Relaxed crystal structures

BiNb2O7 (P63/mmc), relaxed in r2SCAN+rVV10:
{"group": "P6_3/mmc", "cell": {"a": 6.174, "c": 8.748}, "sites": [["Bi", "2b", 0, 0, 0.25], ["Nb", "4f", "1/3", "2/3", 0.0803], ["O", "2a", 0, 0, 0], ["O", "6g", 0.5, 0, 0], ["O", "6h", 0.2007, 0.4014, 0.25]]}

BiNb2O7 (Cc), relaxed in r2SCAN+rVV10:
{"group": "Cc", "cell": {"a": 38.007, "b": 4.918, "c": 5.555, "beta": 105.64}, "sites": [["Bi", "4a", 0, 0.237, 0.25], ["Bi", "4a", 0.4203, 0.2498, 1.0196], ["Nb", "4a", 0.0808, 0.2415, 0.96], ["Nb", "4a", 0.1551, 0.2574, 0.4688], ["Nb", "4a", 0.2493, 0.2558, 0.4727], ["Nb", "4a", 0.3231, 0.2431, 0.9799], ["O", "4a", 0.0359, 0.0841, 0.9727], ["O", "4a", 0.0651, 0.4519, 0.677], ["O", "4a", 0.1021, 0.0664, 0.3381], ["O", "4a", 0.1309, 0.4352, 0.0929], ["O", "4a", 0.1643, 0.0516, 0.7488], ["O", "4a", 0.2009, 0.3981, 0.4737], ["O", "4a", 0.237, 0.0564, 0.1923], ["O", "4a", 0.2696, 0.4305, 0.8531], ["O", "4a", 0.2995, 0.0702, 0.6012], ["O", "4a", 0.3324, 0.449, 0.2608], ["O", "4a", 0.3683, 0.0926, 0.9893], ["O", "4a", 0.4066, 0.3916, 0.6582], ["O", "4a", 0.446, 0.0689, 0.3665], ["O", "4a", 0.4753, 0.3932, 0.0502]]}

BiNb2O7 (P1), relaxed in r2SCAN+rVV10:
{"group": "P1", "cell": {"a": 7.462, "b": 7.393, "c": 7.477, "alpha": 119.12, "beta": 118.52, "gamma": 91.71}, "sites": [["Bi", "1a", 0.74, 0.53, 0.29], ["Bi", "1a", 0.2459, 0.3923, 0.6751], ["Nb", "1a", 0.2088, -0.0244, 0.1791], ["Nb", "1a", 0.6806, -0.0439, 0.6903], ["Nb", "1a", 0.7173, -0.0245, 0.2179], ["Nb", "1a", 0.7426, 0.474, 0.7455], ["O", "1a", 0.0316, 0.0229, -0.0458], ["O", "1a", 0.6484, 0.6282, -0.032], ["O", "1a", 0.0344, 0.0545, 0.3419], ["O", "1a", 0.0302, 0.6637, -0.0229], ["O", "1a", 0.6599, -0.0041, -0.0481], ["O", "1a", 0.6873, 0.6432, 0.5853], ["O", "1a", 0.4084, 0.9029, 0.461], ["O", "1a", 0.7881, 0.2792, 0.4647], ["O", "1a", 0.4082, 0.2891, 0.4852], ["O", "1a", 0.4157, 0.9094, 0.0963], ["O", "1a", 0.7871, 0.2632, 0.8211], ["O", "1a", 0.7695, 0.8725, 0.4379], ["O", "1a", 0.4028, 0.4106, 0.0871], ["O", "1a", 0.3536, 0.2285, 0.8447]]}

BiNb2O7 (P21/c), relaxed in r2SCAN+rVV10:
{"group": "P2_1/c", "cell": {"a": 39.497, "b": 4.867, "c": 5.603, "beta": 89.26}, "sites": [["Bi", "4e", 0.7329, 0.9874, 1.0818], ["Bi", "4e", 0.5789, 0.0403, 0.8156], ["Nb", "4e", 0.9657, 0.0074, 0.8168], ["Nb", "4e", 0.8787, 0.0071, 0.9936], ["Nb", "4e", 0.8097, 0.9915, 0.6309], ["Nb", "4e", 0.6594, 0.0112, 0.4534], ["O", "4e", 0.9559, 0.8053, 0.5578], ["O", "4e", 0.9862, 0.1797, 0.1548], ["O", "4e", 0.9222, 0.1503, 0.9056], ["O", "4e", 0.8886, 0.8023, 0.2504], ["O", "4e", 0.8577, 0.1851, 0.6598], ["O", "4e", 0.8308, 0.8171, 0.9621], ["O", "4e", 0.7973, 0.2012, 0.3724], ["O", "4e", 0.7683, 0.8374, 0.7158], ["O", "4e", 0.7089, 0.8361, 0.4065], ["O", "4e", 0.682, 0.2728, 0.6648], ["O", "4e", 0.6472, 0.7384, 0.1912], ["O", "4e", 0.6182, 0.1929, 0.4383], ["O", "4e", 0.5574, 0.1208, 0.1508], ["O", "4e", 0.5075, -0.0943, 0.5446]]}

BiNb2O7 (Pc), relaxed in r2SCAN+rVV10:
{"group": "Pc", "cell": {"a": 37.994, "b": 4.932, "c": 5.551, "beta": 105.81}, "sites": [["Bi", "2a", 0, 0.2396, 0.25], ["Bi", "2a", 0.7567, 0.2507, 0.0678], ["Bi", "2a", 0.8366, 0.2604, 0.8035], ["Bi", "2a", 0.9207, 0.2572, 0.5226], ["Nb", "2a", 0.0805, 0.2418, 0.9615], ["Nb", "2a", 0.1547, 0.2571, 0.4725], ["Nb", "2a", 0.2491, 0.2558, 0.4796], ["Nb", "2a", 0.3228, 0.2433, 0.9896], ["Nb", "2a", 0.4173, 0.2443, 0.9975], ["Nb", "2a", 0.491, 0.2567, 0.5076], ["Nb", "2a", 0.5855, 0.2554, 0.5146], ["Nb", "2a", 0.6593, 0.2435, 0.0239], ["O", "2a", 0.0351, 0.0892, 0.9725], ["O", "2a", 0.0648, 0.4499, 0.6771], ["O", "2a", 0.1013, 0.0672, 0.3405], ["O", "2a", 0.1305, 0.4348, 0.0959], ["O", "2a", 0.1637, 0.0517, 0.7529], ["O", "2a", 0.2004, 0.3966, 0.479], ["O", "2a", 0.2368, 0.0569, 0.1988], ["O", "2a", 0.2691, 0.4298, 0.8609], ["O", "2a", 0.2994, 0.0718, 0.6092], ["O", "2a", 0.3316, 0.4448, 0.2726], ["O", "2a", 0.3686, 0.1052, 0.9968], ["O", "2a", 0.405, 0.4428, 0.7165], ["O", "2a", 0.4373, 0.0704, 0.3789], ["O", "2a", 0.4676, 0.4283, 0.1272], ["O", "2a", 0.4998, 0.0552, 0.7906], ["O", "2a", 0.5369, 0.395, 0.5148], ["O", "2a", 0.5731, 0.057, 0.2338], ["O", "2a", 0.6056, 0.4305, 0.8958], ["O", "2a", 0.6356, 0.0703, 0.6447], ["O", "2a", 0.6685, 0.449, 0.3051], ["O", "2a", 0.7046, 0.0938, 0.0349], ["O", "2a", 0.7427, 0.3927, 0.7059], ["O", "2a", 0.7822, 0.067, 0.414], ["O", "2a", 0.8116, 0.3974, 0.0995], ["O", "2a", 0.8714, 0.4135, 0.5292], ["O", "2a", 0.9031, 0.0924, 0.1646], ["O", "2a", 0.948, 0.4313, 0.8745], ["O", "2a", 0.974, 0.0979, 0.5444]]}

BiNb2O7 (P2), relaxed in r2SCAN+rVV10:
{"group": "P2", "cell": {"a": 39.199, "b": 4.947, "c": 5.588, "beta": 89.09}, "sites": [["Bi", "1a", 0, 0.978, 0], ["Bi", "1b", 0, 0.5296, 0.5], ["Bi", "2e", 0.3068, 0.9811, 0.4252], ["Bi", "2e", 0.3102, 0.5355, 0.9202], ["Bi", "2e", 0.4477, 0.0127, 0.7349], ["Nb", "2e", 0.075, 0.0021, 0.6375], ["Nb", "2e", 0.075, 0.5055, 0.1375], ["Nb", "2e", 0.1655, 0.0064, 0.5152], ["Nb", "2e", 0.1655, 0.5015, 1.0153], ["Nb", "2e", 0.2349, 1.003, 0.8721], ["Nb", "2e", 0.2349, 0.5056, 0.3704], ["Nb", "2e", 0.383, 0.0527, 0.0813], ["Nb", "2e", 0.386, 0.529, 0.5507], ["O", "2e", 0.0283, 0.8513, 0.654], ["O", "2e", 0.0283, 0.6563, 0.154], ["O", "2e", 0.0596, 0.215, 0.3272], ["O", "2e", 0.0596, 0.2926, 0.8272], ["O", "2e", 0.089, 0.7878, 0.8876], ["O", "2e", 0.089, 0.7199, 0.3876], ["O", "2e", 0.1248, 0.1547, 0.575], ["O", "2e", 0.1248, 0.3528, 0.0748], ["O", "2e", 0.1596, 0.8026, 0.2407], ["O", "2e", 0.1596, 0.7053, 0.7409], ["O", "2e", 0.1906, 0.1903, 0.8283], ["O", "2e", 0.1905, 0.3174, 0.328], ["O", "2e", 0.219, 0.8158, 0.5313], ["O", "2e", 0.2191, 0.6905, 0.031], ["O", "2e", 0.2526, 0.2012, 0.1193], ["O", "2e", 0.2525, 0.303, 0.6162], ["O", "2e", 0.2796, 0.852, 0.7658], ["O", "2e", 0.2797, 0.6578, 0.2678], ["O", "2e", 0.338, 0.8626, 0.0738], ["O", "2e", 0.3377, 0.6679, 0.58], ["O", "2e", 0.3689, 0.3308, 0.8738], ["O", "2e", 0.3681, 0.2139, 0.3734], ["O", "2e", 0.3977, 0.7189, 0.2834], ["O", "2e", 0.3992, 0.836, 0.7685], ["O", "2e", 0.4316, 0.1343, 0.0729], ["O", "2e", 0.4308, 0.371, 0.5979], ["O", "2e", 0.4877, 0.4127, 0.2455], ["O", "2e", 0.4793, 0.6465, 0.2251]]}

BiNb2O7 (P1), relaxed in r2SCAN+rVV10:
{"group": "P1", "cell": {"a": 19.155, "b": 4.928, "c": 5.555, "alpha": 90.16, "beta": 105.14, "gamma": 82.55}, "sites": [["Bi", "1a", 0, 0.237, 0.25], ["Bi", "1a", 0.0059, 0.7588, 0.7495], ["Bi", "1a", 0.8495, 0.7949, 0.0184], ["Bi", "1a", 0.1707, 0.1574, 0.9778], ["Nb", "1a", 0.8442, 0.3016, 0.5071], ["Nb", "1a", 0.1655, 0.6669, 0.4728], ["Nb", "1a", 0.3201, 0.1005, 0.4688], ["Nb", "1a", 0.3205, 0.5866, 0.9618], ["Nb", "1a", 0.5079, 0.0044, 0.4599], ["Nb", "1a", 0.5081, 0.4918, 0.9608], ["Nb", "1a", 0.6543, 0.9161, 0.9637], ["Nb", "1a", 0.6561, 0.4299, 0.466], ["O", "1a", 0.0701, 0.058, 0.9664], ["O", "1a", 0.0794, 0.8883, 0.4749], ["O", "1a", 0.1328, 0.3837, 0.6486], ["O", "1a", 0.1355, 0.5079, 0.1612], ["O", "1a", 0.2134, 0.9646, 0.3435], ["O", "1a", 0.2141, 0.8038, 0.829], ["O", "1a", 0.2749, 0.2957, 0.0923], ["O", "1a", 0.2717, 0.4263, 0.5889], ["O", "1a", 0.3394, 0.8831, 0.7464], ["O", "1a", 0.3376, 0.779, 0.2428], ["O", "1a", 0.4117, 0.1925, 0.4645], ["O", "1a", 0.4122, 0.3967, 0.9635], ["O", "1a", 0.4838, 0.8151, 0.1807], ["O", "1a", 0.4844, 0.7028, 0.6816], ["O", "1a", 0.549, 0.1565, 0.8393], ["O", "1a", 0.5494, 0.2953, 0.3411], ["O", "1a", 0.6086, 0.7658, 0.5853], ["O", "1a", 0.6088, 0.6257, 0.0888], ["O", "1a", 0.6742, 0.1115, 0.2451], ["O", "1a", 0.6746, 0.2143, 0.744], ["O", "1a", 0.7431, 0.7115, 0.9663], ["O", "1a", 0.7497, 0.5197, 0.4764], ["O", "1a", 0.8253, 1.009, 0.6784], ["O", "1a", 0.8227, 0.1559, 0.1852], ["O", "1a", 0.8943, 0.5895, 0.3597], ["O", "1a", 0.8961, 0.4686, 0.8448], ["O", "1a", 0.9578, 0.8972, 0.0592], ["O", "1a", 0.9512, 0.1137, 0.5446]]}

BiNb2O7 (P-1), relaxed in r2SCAN+rVV10:
{"group": "P-1", "cell": {"a": 3.833, "b": 6.748, "c": 10.278, "alpha": 79.47, "beta": 88.29, "gamma": 73.94}, "sites": [["Bi", "2i", 0.1172, 0.3406, 0.2809], ["Nb", "2i", 0.3546, 0.7866, 0.0084], ["Nb", "2i", 0.3993, 0.7324, 0.3883], ["O", "2i", 0.0766, 0.3232, 0.618], ["O", "2i", 0.1733, 0.4865, 0.0313], ["O", "2i", 0.1982, 0.1079, 0.9955], ["O", "2i", 0.2621, 0.0126, 0.3735], ["O", "2i", 0.3294, 0.7787, 0.8284], ["O", "2i", 0.4256, 0.6374, 0.5802], ["O", "2i", 0.4265, 0.6804, 0.1959]]}

Bi2Nb4O13 (C2), relaxed in r2SCAN+rVV10:
{"group": "C2", "cell": {"a": 34.774, "b": 3.816, "c": 3.94, "beta": 94.99}, "sites": [["Bi", "4c", 0.2137, 0, 0.7433], ["Nb", "4c", 0.0545, 0.11, 0.9868], ["Nb", "4c", 0.1324, 0.6077, 0.1745], ["O", "2a", 0, 0.1102, 0], ["O", "4c", 0.0561, 0.1101, 0.5356], ["O", "4c", 0.0686, 0.6101, 0.0559], ["O", "4c", 0.1178, 0.1099, 0.108], ["O", "4c", 0.1328, 0.6112, 0.6359], ["O", "4c", 0.1859, 0.6312, 0.1686], ["O", "4c", 0.2496, 0.0445, 0.2476]]}
